Relaxed point defects in AlMgAsTe (Pca21)

Each is one defect in a periodic cell, named by the atoms that it adds and removes. Nearby atoms may have rearranged, and its site needn't be the most stable one. Unless it was free, the lattice is the bulk crystal's, which may come from another functional.

Si in place of one As atom (Al12As11Mg12SiTe12, charge +1), relaxed in r2SCAN+rVV10:
48
Lattice="-7.293 0 6.8425 0 -8.7825 6.8425 7.293 8.7825 6.8425" pbc="T T T"
Si 0.857 0.467 2.348
Al -1.03 -0.538 3.638
As -4.302 0.938 5.858
As 2.989 0.921 5.939
As -0.707 -0.887 6.005
Te -0.39 3.106 5.998
Te -0.4 -5.586 6.07
Te 3.226 5.652 6.076
Mg 4.175 3.088 6.682
Mg 0.534 -3.025 6.751
Al -2.959 -0.818 6.918
Al 0.737 0.869 6.899
Te -6.612 -2.228 9.321
As 4.277 -0.957 9.295
As 0.707 0.902 9.345
As 4.215 7.87 9.276
Te -3.328 -5.633 9.446
As -2.862 -0.905 9.359
Te 0.368 -3.305 9.517
Te -3.233 3.124 9.506
Te 4.039 3.196 9.47
Te 0.371 5.541 9.47
Mg -0.621 -5.972 10.088
Mg 3.087 -3.105 10.129
Mg 3.064 5.734 10.139
Mg -4.028 -3.012 10.205
Mg -0.542 2.995 10.226
Al -0.632 -0.907 10.287
Al -4.286 0.807 10.343
Al 2.954 0.846 10.26
As -0.665 -0.922 12.741
As 2.979 0.946 12.707
Te 3.248 5.671 12.904
Te -4.063 -3.173 12.954
Te -0.38 3.207 13.016
Mg 0.526 5.829 13.407
Mg 0.511 -3.087 13.523
Mg 4.141 3.098 13.504
Al -6.571 -7.946 13.591
Mg -3.091 -5.734 13.571
Al 4.357 -0.822 13.649
Al -2.921 -0.859 13.691
Al 0.73 0.852 13.652
As 0.655 0.817 16.1
Al -0.76 -0.944 17.03
Al 2.862 0.843 17.1
Mg -0.702 2.695 17.082
As -0.726 -0.864 19.464

Si in place of one As atom (Al24As23Mg24SiTe24, charge -1), relaxed in r2SCAN+rVV10:
96
Lattice="7.293 8.7825 -6.8425 7.293 -8.7825 -6.8425 -14.5859 0 -6.8425" pbc="T T T"
Si 0.677 0.942 -18.038
Al -0.702 -0.768 -17.092
Al 2.869 0.839 -17.087
As -0.7 -0.916 -14.608
As 6.608 -0.909 -14.613
As -4.334 0.923 -14.618
As 2.967 0.925 -14.605
As 10.258 0.928 -14.615
Te 3.222 -3.133 -14.456
Te -4.077 -3.145 -14.447
Te -0.44 3.164 -14.417
Te -4.077 5.65 -14.444
Mg -3.148 -5.723 -13.794
Mg -6.794 -3.077 -13.805
Mg 0.503 -3.053 -13.822
Mg -3.144 3.078 -13.809
Mg 4.157 3.067 -13.818
Mg -6.79 5.749 -13.785
Al -2.936 -0.844 -13.651
Al 4.355 -0.83 -13.654
Al -6.581 0.86 -13.659
Al 0.708 0.851 -13.667
Al 8.009 0.852 -13.654
Al -6.578 -7.933 -13.601
Al 11.661 -0.838 -13.648
As -2.98 -0.92 -11.187
As 4.325 -0.919 -11.191
As 11.603 -0.933 -11.189
As -6.622 0.925 -11.196
As 0.673 0.92 -11.195
As 7.962 0.922 -11.191
As -2.954 7.874 -11.19
Te -3.205 -5.632 -11.016
Te 4.054 -5.636 -11.043
Te -6.892 -3.143 -11.021
Te 0.426 -3.135 -11.032
Te 7.698 -3.141 -11.046
Te 4.064 3.146 -11.029
Te -3.243 3.158 -11.02
Te 11.323 3.163 -11.025
Te -6.905 5.625 -11.016
Te 0.433 5.641 -11.024
Mg -7.814 -5.747 -10.385
Mg -0.518 -5.707 -10.4
Mg 6.768 -5.713 -10.404
Mg -4.173 -3.085 -10.408
Mg 3.13 -3.066 -10.394
Mg 10.409 -3.065 -10.39
Mg -7.812 3.073 -10.397
Mg -0.526 3.072 -10.412
Mg 6.775 3.074 -10.394
Mg -4.196 5.743 -10.407
Mg 3.137 5.717 -10.391
Al -8.01 -0.848 -10.239
Al -0.726 -0.843 -10.24
Al 6.572 -0.846 -10.232
Al 2.923 0.847 -10.24
Al 10.222 0.845 -10.245
Al -4.371 0.854 -10.239
Al -0.722 7.934 -10.237
As -7.982 -0.908 -7.773
As -0.691 -0.91 -7.775
As 6.612 -0.913 -7.771
As -11.633 0.925 -7.795
As -4.34 0.928 -7.776
As 2.962 0.926 -7.777
As 6.603 7.882 -7.792
Te -0.42 -5.633 -7.61
Te 6.867 -5.624 -7.647
Te -4.072 -3.143 -7.615
Te 3.225 -3.142 -7.612
Te -7.724 3.149 -7.608
Te -0.427 3.153 -7.622
Te 6.874 3.161 -7.615
Te 3.226 5.643 -7.613
Mg 4.182 -5.712 -6.962
Mg -6.787 -3.057 -6.97
Mg 0.512 -3.06 -6.98
Mg -3.142 3.079 -6.983
Mg 4.163 3.078 -6.979
Mg 0.516 5.726 -6.98
Al -10.236 -0.824 -6.807
Al -2.946 -0.843 -6.823
Al 4.359 -0.843 -6.82
Al -6.588 0.856 -6.81
Al 0.711 0.856 -6.819
As -2.972 -0.915 -4.364
As 4.324 -0.917 -4.36
As 0.674 0.918 -4.362
As -6.613 0.92 -4.345
Te 0.407 -3.137 -4.202
Te 4.056 3.148 -4.199
Mg 3.116 -3.057 -3.542
Al -0.729 -0.843 -3.394
Al -4.364 0.849 -3.392
Al 2.93 0.85 -3.399

Si in place of one As atom (Al24As23Mg24SiTe24, atomic moments summing to 0.4 μB), relaxed in r2SCAN+rVV10:
96
Lattice="7.293 8.7825 -6.8425 7.293 -8.7825 -6.8425 -14.5859 0 -6.8425" pbc="T T T"
Si 0.756 0.77 -18.082
Al -0.817 -0.77 -17.015
Al 2.951 0.889 -17.031
As -0.716 -0.913 -14.567
As 6.606 -0.906 -14.614
As -4.345 0.935 -14.608
As 2.975 0.94 -14.571
As 10.242 0.93 -14.615
Te -0.413 3.134 -14.483
Te -4.078 -3.131 -14.441
Te 3.22 -3.123 -14.445
Te -4.068 5.655 -14.447
Mg -3.136 -5.703 -13.813
Mg 0.506 -3.056 -13.808
Mg -6.788 -3.043 -13.807
Mg -3.135 3.082 -13.819
Mg 4.162 3.092 -13.789
Mg -6.785 5.756 -13.805
Al -6.581 -7.915 -13.689
Al 11.645 -0.829 -13.654
Al 7.995 0.863 -13.653
Al -2.962 -0.83 -13.625
Al 4.363 -0.833 -13.638
Al 0.713 0.845 -13.643
Al -6.592 0.873 -13.647
As -2.988 -0.904 -11.17
As 4.315 -0.91 -11.179
As 11.556 -0.928 -11.189
As -6.627 0.94 -11.186
As 0.665 0.936 -11.183
As 7.939 0.944 -11.19
As -2.966 7.89 -11.189
Te -3.213 -5.607 -11.027
Te 4.054 -5.629 -11.023
Te -6.892 -3.148 -11.025
Te 0.415 -3.125 -11.026
Te 7.682 -3.133 -11.027
Te 11.341 3.13 -11.037
Te -3.246 3.169 -11.032
Te 4.051 3.163 -11.008
Te 0.409 5.644 -11.039
Te -6.897 5.729 -11.021
Mg -7.842 -5.726 -10.411
Mg -0.513 -5.697 -10.389
Mg 6.765 -5.708 -10.393
Mg -4.179 -3.06 -10.385
Mg 3.122 -3.059 -10.387
Mg 10.387 -3.075 -10.38
Mg -7.802 3.117 -10.408
Mg -0.533 3.082 -10.381
Mg 6.758 3.092 -10.376
Mg -4.178 5.75 -10.386
Mg 3.119 5.733 -10.389
Al -8.02 -0.831 -10.231
Al -0.73 -0.832 -10.228
Al 6.561 -0.831 -10.226
Al 10.182 0.843 -10.228
Al -4.377 0.869 -10.227
Al 2.918 0.859 -10.229
Al -0.718 7.948 -10.236
As -7.984 -0.905 -7.77
As -0.695 -0.901 -7.767
As 6.604 -0.896 -7.767
As -11.62 0.941 -7.803
As -4.341 0.944 -7.768
As 2.954 0.936 -7.768
As 6.591 7.884 -7.796
Te -0.427 -5.62 -7.606
Te 6.857 -5.608 -7.606
Te -4.073 -3.132 -7.605
Te 3.221 -3.13 -7.606
Te -7.718 3.164 -7.619
Te -0.432 3.166 -7.602
Te 6.867 3.177 -7.591
Te 3.218 5.657 -7.609
Mg 4.146 -5.703 -6.986
Mg -6.787 -3.058 -6.982
Mg 0.508 -3.049 -6.974
Mg -3.142 3.09 -6.966
Mg 4.152 3.09 -6.977
Mg 0.511 5.734 -6.966
Al -10.236 -0.818 -6.812
Al -2.948 -0.828 -6.819
Al 4.353 -0.83 -6.816
Al -6.589 0.866 -6.813
Al 0.704 0.866 -6.812
As -2.974 -0.907 -4.361
As 4.325 -0.913 -4.358
As 0.677 0.933 -4.352
As -6.618 0.933 -4.35
Te 0.419 -3.134 -4.192
Te 4.066 3.162 -4.195
Mg 3.131 -3.057 -3.545
Al -0.726 -0.837 -3.406
Al -4.369 0.855 -3.393
Al 2.938 0.862 -3.41
